Relaxed surfaces of Al3BC (P63cm)

Miller indices refer to the conventional cell with roughly a = 6.0 Å, c = 11.5 Å. A slab's termination, or an adsorbate's site, needn't be the most stable one. Unless it was free, the lattice is the bulk crystal's, which may come from another functional.

A (0001) slab (18 Al, 6 B and 6 C atoms), relaxed in r2SCAN with the first 12 atoms held:
30
Lattice="6.0325 0 0 -3.0163 5.2243 0 0 0 23.6373" pbc="T T F"
Al 0 0 10.385
C 2.008 0 10.699
C -1.004 1.739 10.699
C 2.012 3.485 10.699
Al 3.016 1.741 10.94
Al 0 3.483 10.94
Al 1.9 0 12.698
Al -0.95 1.646 12.698
Al 2.066 3.579 12.698
B 3.016 1.741 13.435
B 0 3.483 13.435
B 0 0 13.756
Al 4.078 0 6.991
Al 0.977 1.693 6.991
Al -2.039 3.532 6.991
B 3.016 1.741 7.651
B 0 3.483 7.651
B 0 0 7.932
Al 2.111 0 8.72
Al -1.056 1.829 8.72
Al 1.961 3.396 8.72
Al 3.962 0 14.576
Al 1.035 1.793 14.576
Al -1.981 3.431 14.576
C 3.999 0 16.536
C 1.017 1.761 16.536
C -2 3.464 16.536
Al 0 0 16.592
Al 3.016 1.741 16.734
Al 0 3.483 16.734

A (11-20) slab (72 Al, 24 B and 24 C atoms), relaxed in r2SCAN:
120
Lattice="10.4487 0 0 0 11.4753 0 0 0 25.2007" pbc="T T F"
Al 0 4.733 7.094
Al 0 0.893 7.243
Al 3.38 0.96 7.177
Al 7.068 0.96 7.177
C 0 2.797 7.234
C 3.482 2.873 7.236
C 6.966 2.873 7.236
Al 3.567 4.789 7.199
Al 6.882 4.789 7.199
B 5.224 0.222 8.029
B 1.721 5.561 8.028
B 8.728 5.561 8.028
B 5.224 5.95 7.994
B 1.759 11.257 8.012
B 8.69 11.257 8.012
Al 5.224 2.574 8.131
Al 1.739 3.09 8.136
Al 8.709 3.09 8.136
Al 5.224 8.093 8.286
Al 1.747 9.047 8.263
Al 8.702 9.047 8.263
Al 0 6.63 8.856
Al 3.685 10.606 8.968
Al 6.763 10.606 8.968
Al 3.281 6.577 9.065
Al 7.167 6.577 9.065
C 0 8.641 9.065
C 3.487 8.587 9.053
C 6.962 8.587 9.053
Al 0 10.68 9.198
Al 5.224 4.878 9.965
Al 1.879 0.875 10.053
Al 8.57 0.875 10.053
Al 1.611 4.834 10.14
Al 8.838 4.834 10.14
Al 5.224 0.917 10.219
C 1.742 2.843 10.17
C 8.707 2.843 10.17
C 5.224 2.891 10.165
B 0 0.188 11.102
Al 0 2.519 11.128
Al 3.483 3.13 11.127
Al 6.965 3.13 11.127
B 3.472 5.606 11.075
B 6.977 5.606 11.075
B 0 5.936 11.075
Al 0 8.251 11.081
Al 3.483 8.872 11.09
Al 6.966 8.872 11.09
B 3.494 11.311 11.084
B 6.955 11.311 11.084
Al 5.224 6.616 11.955
Al 1.638 10.603 12.04
Al 8.81 10.603 12.04
Al 1.843 6.611 12.139
Al 8.606 6.611 12.139
C 1.737 8.604 12.057
C 5.224 8.601 12.063
C 8.712 8.604 12.057
Al 5.224 10.603 12.219
Al 0 4.865 12.981
Al 3.381 0.873 13.062
Al 7.067 0.873 13.062
C 0 2.863 13.138
C 3.488 2.866 13.143
C 6.961 2.866 13.143
Al 0 0.879 13.246
Al 3.586 4.865 13.16
Al 6.863 4.865 13.16
B 5.224 0.199 14.126
Al 5.224 2.513 14.12
Al 1.741 3.135 14.111
Al 8.707 3.135 14.111
B 1.731 5.573 14.116
B 8.718 5.573 14.116
B 5.224 5.925 14.099
Al 5.224 8.256 14.073
Al 1.741 8.868 14.073
Al 8.708 8.868 14.073
B 1.753 11.344 14.126
B 8.696 11.344 14.126
Al 0 6.654 14.982
C 0 8.629 15.036
C 3.482 8.581 15.03
C 6.966 8.581 15.03
Al 3.345 6.613 15.148
Al 7.103 6.613 15.148
Al 3.613 10.572 15.061
Al 6.835 10.572 15.061
Al 0 10.616 15.236
Al 5.224 4.942 16.003
Al 1.943 0.839 16.135
Al 8.506 0.839 16.135
C 1.737 2.85 16.147
C 8.711 2.85 16.147
C 5.224 2.903 16.135
Al 1.539 4.868 16.233
Al 8.91 4.868 16.233
Al 5.224 0.893 16.345
Al 0 2.355 16.914
Al 3.477 3.309 16.938
Al 6.971 3.309 16.938
Al 0 8.312 17.069
Al 3.485 8.827 17.064
Al 6.964 8.827 17.064
B 0 0.212 17.207
B 3.465 5.519 17.189
B 6.983 5.519 17.189
B 0 5.96 17.171
B 3.504 11.299 17.172
B 6.945 11.299 17.172
Al 5.224 6.63 17.957
Al 1.844 6.698 18.023
Al 8.605 6.698 18.023
C 5.224 8.535 17.967
C 1.742 8.611 17.965
C 8.707 8.611 17.965
Al 1.658 10.527 18.001
Al 8.791 10.527 18.001
Al 5.224 10.471 18.107

A (10-10) slab (36 Al, 12 B and 12 C atoms), relaxed in r2SCAN:
60
Lattice="6.0325 0 0 0 11.4753 0 0 0 22.8178" pbc="T T F"
Al 1.702 0.967 6.996
Al 4.33 6.705 6.996
C 1.943 2.882 7.117
Al 2.04 4.843 7.1
B 6.02 5.478 7.084
C 4.09 8.62 7.117
Al 3.992 10.58 7.1
B 0.013 11.215 7.084
Al 0.056 3.316 7.279
Al 5.976 9.053 7.279
B 3.017 0.184 8.719
B 3.016 5.922 8.719
Al 5.148 0.855 8.754
Al 2.98 2.515 8.78
C 4.969 2.836 8.836
Al 4.848 4.845 8.843
Al 0.885 6.593 8.754
Al 3.052 8.252 8.78
C 1.064 8.573 8.836
Al 1.185 10.583 8.843
Al 2.058 4.835 10.398
Al 3.975 10.572 10.398
C 1.99 2.843 10.537
C 4.043 8.581 10.537
Al 6.013 3.09 10.556
B 0 5.577 10.569
Al 0.019 8.828 10.556
B 0 11.314 10.569
Al 1.931 0.871 10.65
Al 4.102 6.609 10.65
Al 4.947 0.871 12.168
B 3.016 5.577 12.249
Al 1.086 6.609 12.168
B 3.017 11.314 12.249
C 5.006 2.843 12.281
Al 2.997 3.09 12.261
C 1.027 8.581 12.281
Al 3.035 8.828 12.261
Al 5.074 4.835 12.42
Al 0.958 10.572 12.42
Al 5.997 2.515 14.038
C 1.952 2.836 13.982
Al 1.831 4.845 13.975
Al 0.036 8.252 14.038
C 4.08 8.573 13.982
Al 4.201 10.583 13.975
B 0 0.184 14.098
Al 2.131 0.855 14.064
B 0 5.922 14.098
Al 3.901 6.593 14.064
Al 3.073 3.316 15.539
Al 2.96 9.053 15.539
C 4.959 2.882 15.701
Al 5.056 4.843 15.718
B 3.003 5.478 15.734
C 1.073 8.62 15.701
Al 0.976 10.58 15.718
B 3.029 11.215 15.734
Al 4.719 0.967 15.821
Al 1.314 6.705 15.821

A (21-30) slab (108 Al, 36 B and 36 C atoms), relaxed in r2SCAN with the first 80 atoms held:
180
Lattice="11.4753 0 0 0 15.9606 0 0 0 26.5704" pbc="T T F"
Al 6.612 6.439 10.91
Al 4.862 11.76 10.909
B 0.182 1.14 11.018
Al 2.549 1.14 11.018
B 5.92 1.14 11.018
Al 8.286 1.14 11.018
C 8.601 6.461 11.02
C 2.864 11.78 11.015
Al 10.599 6.481 11.126
Al 0.875 11.801 11.126
Al 10.599 2.936 11.64
Al 0.875 8.443 11.604
C 8.601 3.038 11.675
Al 6.612 3.144 11.712
Al 4.862 8.277 11.748
C 2.864 8.359 11.678
Al 3.104 13.681 11.676
B 5.599 13.681 11.676
Al 8.841 13.681 11.676
B 11.337 13.681 11.676
Al 0.875 4.836 12.298
C 2.864 4.942 12.335
Al 3.104 10.26 12.334
B 5.599 10.26 12.334
Al 8.841 10.26 12.334
B 11.337 10.26 12.334
C 8.601 15.582 12.333
Al 10.599 15.664 12.262
Al 4.862 5.045 12.37
Al 6.612 15.497 12.406
Al 4.862 1.499 12.884
Al 6.612 12.14 12.884
C 2.864 1.52 12.99
B 0.182 6.84 12.992
Al 2.549 6.84 12.992
B 5.92 6.84 12.992
Al 8.286 6.84 12.992
C 8.601 12.161 12.995
Al 0.875 1.541 13.1
Al 10.599 12.181 13.101
Al 10.599 8.636 13.614
C 8.601 8.738 13.65
Al 0.875 14.144 13.579
Al 3.104 3.42 13.651
B 5.599 3.42 13.651
Al 8.841 3.42 13.651
B 11.337 3.42 13.651
Al 6.612 8.844 13.687
Al 4.862 13.977 13.723
C 2.864 14.059 13.652
Al 10.599 5.404 14.236
Al 3.104 0 14.309
B 5.599 0 14.309
Al 8.841 0 14.309
B 11.337 0 14.309
C 8.601 5.322 14.307
Al 0.875 10.536 14.273
C 2.864 10.643 14.31
Al 4.862 10.745 14.345
Al 6.612 5.237 14.381
Al 6.612 1.879 14.859
Al 4.862 7.199 14.858
C 8.601 1.901 14.969
C 2.864 7.22 14.965
B 0.182 12.54 14.967
Al 2.549 12.54 14.967
B 5.92 12.54 14.967
Al 8.286 12.54 14.967
Al 10.599 1.921 15.076
Al 0.875 7.241 15.075
C 2.864 3.798 15.627
Al 0.875 3.883 15.553
Al 3.104 9.12 15.625
B 5.599 9.12 15.625
Al 8.841 9.12 15.625
B 11.337 9.12 15.625
Al 10.599 14.336 15.589
C 8.601 14.438 15.624
Al 4.862 3.717 15.698
Al 6.612 14.545 15.661
Al 4.801 0.366 7.007
C 2.826 0.421 7.151
Al 0.9 0.513 7.228
B 5.482 2.273 7.725
B 11.235 2.281 7.717
Al 0.945 13.068 7.789
Al 3.287 2.155 7.893
Al 9.044 2.281 7.925
Al 4.779 12.862 7.864
C 2.861 12.966 7.852
Al 6.667 3.914 8.347
Al 10.557 4.21 8.278
B 5.546 14.826 8.338
B 11.254 14.81 8.321
C 8.591 4.116 8.403
Al 3.112 14.851 8.403
Al 0.951 9.424 8.501
C 2.871 9.534 8.504
Al 4.792 9.63 8.481
Al 9.035 14.84 8.564
Al 6.595 0.714 8.858
C 8.597 0.718 9.045
Al 4.778 6.109 9.04
B 0.199 11.394 8.975
Al 2.553 11.418 9.048
B 5.951 11.389 8.961
Al 10.646 0.775 9.173
C 2.841 6.122 9.154
Al 0.932 6.208 9.208
Al 8.106 11.444 9.24
Al 0.87 2.76 9.571
B 11.233 7.992 9.643
Al 10.605 13.098 9.626
Al 6.571 13.492 9.65
Al 3.138 8.004 9.719
B 5.579 7.961 9.674
C 8.584 13.289 9.685
Al 4.873 2.599 9.816
C 2.85 2.695 9.75
Al 8.98 8.015 9.884
Al 10.598 10.046 10.213
Al 8.795 4.547 10.327
B 5.647 4.568 10.301
B 11.349 4.597 10.311
C 8.581 9.886 10.34
Al 0.871 15.07 10.33
Al 3.039 4.583 10.366
Al 6.573 9.711 10.382
C 2.843 15.219 10.405
Al 4.832 15.33 10.395
C 8.579 11.003 16.238
Al 10.574 11.128 16.209
Al 0.853 0.199 16.34
C 2.86 0.381 16.301
Al 4.874 0.576 16.35
Al 3.117 5.714 16.318
B 5.573 5.681 16.341
Al 8.885 5.679 16.282
B 11.343 5.676 16.333
Al 6.613 10.902 16.356
Al 2.432 2.244 16.743
Al 6.613 7.531 16.801
Al 4.941 12.901 16.847
Al 8.294 2.259 16.925
C 8.616 7.564 16.895
C 2.902 12.925 16.945
B 0.237 2.268 16.999
B 5.925 2.302 16.971
Al 10.613 7.64 17.096
Al 0.889 12.942 17.149
Al 3.294 14.787 17.424
Al 10.531 3.975 17.527
C 8.624 4.139 17.484
Al 6.697 4.229 17.502
C 2.883 9.539 17.604
Al 0.863 9.696 17.555
Al 8.845 14.799 17.591
Al 4.89 9.332 17.728
B 5.517 14.847 17.681
B 11.321 14.807 17.663
C 8.608 0.727 18.136
Al 10.53 0.802 18.122
Al 3.317 11.372 18.078
Al 6.687 0.637 18.184
Al 0.887 6.057 18.25
C 2.852 6.156 18.228
Al 8.851 11.376 18.238
B 5.525 11.405 18.34
B 11.288 11.403 18.3
Al 4.772 6.352 18.396
Al 2.374 7.984 18.706
Al 8.145 8.108 18.741
Al 6.648 13.26 18.765
C 8.555 13.257 18.797
B 0.238 7.998 18.927
B 6.002 7.96 18.925
Al 10.498 13.278 18.913
Al 10.524 9.677 19.463
C 8.584 9.844 19.479
Al 6.635 9.968 19.536
